Relaxed point defects in GeSi2S6 (C2/c)

Each is one defect in a periodic cell, named by the atoms that it adds and removes. Nearby atoms may have rearranged, and its site needn't be the most stable one. Unless it was free, the lattice is the bulk crystal's, which may come from another functional.

One S vacancy (Ge6S35Si12, charge +2), loosely relaxed in r2SCAN:
53
Lattice="9.8099 0 5.2203 -8.8401 -6.3734 5.1813 8.8401 -6.3734 -5.1813" pbc="T T T"
S 6.402 -7.458 -3.025
Ge 6.831 -8.924 -1.294
Si 11.928 -5.732 -1.093
S 10.669 -7.4 -0.858
Si 3.09 -5.337 -0.782
S 4.98 -9.941 -0.584
S 5.177 -5.235 -0.415
S 7.304 -7.541 0.434
S 13.811 -5.658 0.451
S 1.163 -1.178 0.466
S 7.478 -2.782 0.595
S 1.581 -5.517 0.717
S 1.197 -9.15 0.761
Si 9.374 -7.478 0.862
Si 3.268 -1.118 0.858
Ge 5.628 -3.813 1.276
Si 14.125 -7.49 1.825
Si 1.699 -7.341 1.826
S -3.023 -5.46 1.826
S -2.543 -9.056 1.947
S 9.658 -5.619 1.922
S 3.606 -12.068 2.033
S 3.76 -2.854 1.992
S 9.877 -9.143 2.091
S 3.762 -7.622 2.224
S 6.09 -5.212 3.019
S 5.962 -9.964 3.122
S -0.174 -3.604 3.194
S 12.404 -3.632 3.248
S 12.678 -7.189 3.327
S 0.248 -7.165 3.359
Si -4.404 -5.293 3.445
Si 8.167 -5.294 3.369
S 6.679 -0.896 3.415
Ge 4.134 -8.966 3.982
Ge 10.567 -2.588 3.952
Si 6.639 -11.662 4.21
S -4.178 -7.193 4.445
Si 0.386 -5.289 4.417
S 7.9 -7.355 4.459
S 2.344 -10.194 4.585
S 8.696 -3.675 4.622
S 8.654 -11.309 4.775
S 2.468 -5.084 4.78
Ge 8.841 -9.241 5.632
S 4.439 -7.602 5.741
S 4.741 -2.777 5.819
S -1.039 -5.548 5.977
Si 6.488 -7.358 6.143
Ge 2.893 -3.793 6.567
Si -0.795 -7.448 6.964
S 1.281 -7.642 7.354
S 3.317 -5.142 8.311

One S vacancy (Ge6S35Si12), loosely relaxed in r2SCAN:
53
Lattice="9.8099 0 5.2203 -8.8401 -6.3734 5.1813 8.8401 -6.3734 -5.1813" pbc="T T T"
S 6.629 -7.739 -2.974
S 8.608 -4.649 -2.149
S 3.117 -7.302 -1.802
Si 10.576 -5.324 -1.815
Ge 6.886 -9.177 -1.278
S 10.429 -7.308 -1.004
Si 3.099 -5.478 -0.676
S 5.059 -10.205 -0.575
S 5.155 -5.134 -0.291
S 0.909 -1.287 0.378
S 7.15 -7.867 0.531
Si 9.205 -7.397 0.732
S 1.499 -5.832 0.734
S 7.282 -2.555 0.709
Si 2.984 -1.006 0.715
S 14.483 -5.371 1.028
Ge -0.339 -9.512 1.317
Ge 5.46 -3.637 1.38
S 3.095 -11.848 1.716
S 9.281 -5.468 1.684
S 3.533 -8.329 1.939
Si 1.518 -7.674 1.85
Si 14.389 -7.349 1.862
S -2.438 -8.896 1.951
S 9.993 -8.924 2.006
S 3.574 -2.635 1.99
S 5.832 -5.08 3.074
S -0.166 -3.873 3.132
S 6.174 -10.069 3.232
Si -4.497 -5.36 3.296
Si 7.927 -5.341 3.324
S 12.306 -3.813 3.348
S 0.474 -7.346 3.671
S 6.956 -0.743 3.692
Ge 4.234 -9.231 3.927
Ge 10.44 -2.75 3.917
S -4.454 -7.268 4.294
S 8.09 -7.221 4.341
Si 0.569 -5.349 4.486
Si 7.02 -11.514 4.582
S 8.563 -3.73 4.578
S 2.64 -4.934 4.698
S 9.078 -10.989 4.797
S 2.659 -10.454 4.853
S 4.566 -7.647 5.487
S 4.787 -2.461 5.682
Si 6.643 -7.371 5.903
S -0.779 -5.456 6.133
Ge 2.993 -3.544 6.439
S 6.658 -5.449 6.879
Si -0.713 -7.365 7.119
S 1.349 -7.861 7.261
S 3.263 -4.942 8.183

One S vacancy (Ge6S35Si12, charge -2), relaxed in r2SCAN:
53
Lattice="9.8099 0 5.2203 -8.8401 -6.3734 5.1813 8.8401 -6.3734 -5.1813" pbc="T T T"
S 6.497 -7.614 -2.951
S 8.636 -4.911 -2.303
Si 10.594 -5.291 -1.806
S 3.002 -7.22 -1.744
Ge 6.858 -9.04 -1.251
S 10.706 -7.21 -0.769
Si 3.112 -5.319 -0.705
S 5.009 -10.074 -0.564
S 5.21 -5.049 -0.461
S 7.228 -7.685 0.518
S 7.36 -2.598 0.478
S 1.027 -1.263 0.451
Si 9.307 -7.375 0.81
S 14.066 -5.585 0.782
Si 3.101 -1.013 0.792
Ge -0.345 -9.812 0.934
S 1.781 -5.51 0.886
Ge 5.582 -3.658 1.267
Si 1.774 -7.634 1.689
S 3.252 -11.899 1.849
S -3.017 -5.541 1.818
S 9.409 -5.474 1.83
S -2.46 -9.131 1.875
Si 14.224 -7.389 1.9
S 3.678 -2.712 1.953
S 9.951 -8.976 2.095
S 3.938 -7.66 2.217
S 5.949 -5.001 3.043
S 6.109 -10.124 3.237
S -0.156 -3.694 3.23
S 12.31 -3.699 3.235
S 6.43 -0.948 3.281
S 0.405 -7.184 3.433
Si -4.44 -5.335 3.369
Si 8.01 -5.325 3.429
Ge 4.275 -9.054 3.885
Ge 10.472 -2.685 3.957
Si 6.698 -11.839 4.397
S -4.336 -7.223 4.388
S 8.108 -7.206 4.438
Si 0.478 -5.361 4.456
S 8.7 -11.727 4.711
S 2.475 -10.114 4.667
S 8.653 -3.72 4.701
S 2.562 -4.996 4.775
S 4.616 -7.642 5.626
S 4.808 -2.702 5.888
Si 6.683 -7.483 6.042
S -0.883 -5.464 6.098
Ge 2.916 -3.671 6.534
Si -0.872 -7.412 7.012
S 1.208 -7.755 7.364
S 3.28 -5.058 8.279

One S vacancy (Ge6S35Si12, charge +1, atomic moments summing to 0.6 μB), relaxed in r2SCAN:
53
Lattice="9.8099 0 5.2203 -8.8401 -6.3734 5.1813 8.8401 -6.3734 -5.1813" pbc="T T T"
S 6.365 -7.505 -3.004
Ge 6.81 -8.948 -1.266
Si 11.919 -5.718 -1.063
S 10.612 -7.35 -0.826
Si 3.059 -5.347 -0.784
S 4.949 -9.949 -0.566
S 5.151 -5.225 -0.467
S 13.799 -5.713 0.441
S 1.153 -1.134 0.442
S 7.265 -7.554 0.459
S 7.422 -2.747 0.477
S 1.574 -5.613 0.718
S 1.265 -9.35 0.924
Si 9.331 -7.428 0.914
Si 3.245 -1.082 0.852
Ge 5.592 -3.778 1.213
S -2.476 -9.055 1.848
Si 1.724 -7.471 1.807
Si 14.093 -7.519 1.818
S 9.56 -5.528 1.895
S -3.003 -5.431 1.859
S 3.693 -2.855 1.918
S 3.581 -12.046 2.061
S 9.866 -9.11 2.126
S 3.803 -7.621 2.243
S 6.024 -5.066 3
S 6.099 -9.987 3.211
S -0.185 -3.598 3.197
S 0.258 -7.193 3.335
S 12.643 -7.192 3.307
S 12.378 -3.618 3.273
S 6.567 -0.949 3.286
Si -4.424 -5.286 3.43
Si 8.089 -5.219 3.408
Ge 10.531 -2.558 3.94
Ge 4.241 -8.956 3.99
Si 6.67 -11.779 4.232
S -4.21 -7.174 4.439
Si 0.381 -5.315 4.375
S 8.074 -7.113 4.485
S 2.432 -10.152 4.629
S 8.692 -3.598 4.659
S 2.452 -5.083 4.772
S 8.616 -11.667 4.974
Ge 8.903 -9.426 5.466
S 4.563 -7.526 5.68
S 4.699 -2.793 5.802
S -1.038 -5.551 5.94
Si 6.631 -7.323 6.091
Ge 2.851 -3.792 6.563
Si -0.83 -7.467 6.905
S 1.248 -7.652 7.311
S 3.292 -5.146 8.299

One S vacancy (Ge6S35Si12, charge -1, atomic moments summing to 0.6 μB), relaxed in r2SCAN:
53
Lattice="9.8099 0 5.2203 -8.8401 -6.3734 5.1813 8.8401 -6.3734 -5.1813" pbc="T T T"
S 6.521 -7.64 -2.972
S 8.607 -4.904 -2.246
Si 10.591 -5.308 -1.795
Ge 6.876 -9.061 -1.27
S 10.691 -7.231 -0.8
Si 3.088 -5.365 -0.732
S 5.029 -10.088 -0.584
S 5.169 -5.101 -0.4
S 1.009 -1.279 0.44
S 7.226 -7.702 0.496
S 7.363 -2.648 0.59
Si 9.304 -7.397 0.793
S 1.632 -5.586 0.789
S 14.165 -5.519 0.825
Si 3.084 -1.013 0.786
Ge -0.349 -9.728 1.131
Ge 5.542 -3.687 1.317
S 3.215 -11.879 1.825
Si 1.682 -7.546 1.777
S -3.021 -5.527 1.789
S 9.411 -5.502 1.816
S -2.476 -9.09 1.91
Si 14.258 -7.384 1.861
S 9.95 -9.015 2.049
S 3.674 -2.683 2.001
S 3.795 -7.857 2.094
S 5.916 -5.1 3.041
S 6.119 -10.08 3.223
S -0.136 -3.72 3.198
S 12.309 -3.715 3.25
S 12.819 -7.241 3.424
Si -4.433 -5.347 3.356
Si 7.998 -5.347 3.401
S 6.576 -0.863 3.41
S 0.373 -7.232 3.47
Ge 4.255 -9.094 3.909
Ge 10.462 -2.689 3.937
S -4.335 -7.231 4.392
S 8.142 -7.216 4.437
Si 6.802 -11.71 4.45
Si 0.49 -5.344 4.456
S 8.604 -3.696 4.629
S 8.831 -11.448 4.731
S 2.484 -10.156 4.711
S 2.571 -5.025 4.762
S 4.619 -7.612 5.571
S 4.805 -2.662 5.814
Si 6.693 -7.454 6.008
S -0.905 -5.49 6.056
Ge 2.948 -3.667 6.513
Si -0.835 -7.407 7.041
S 1.246 -7.727 7.352
S 3.295 -5.055 8.256
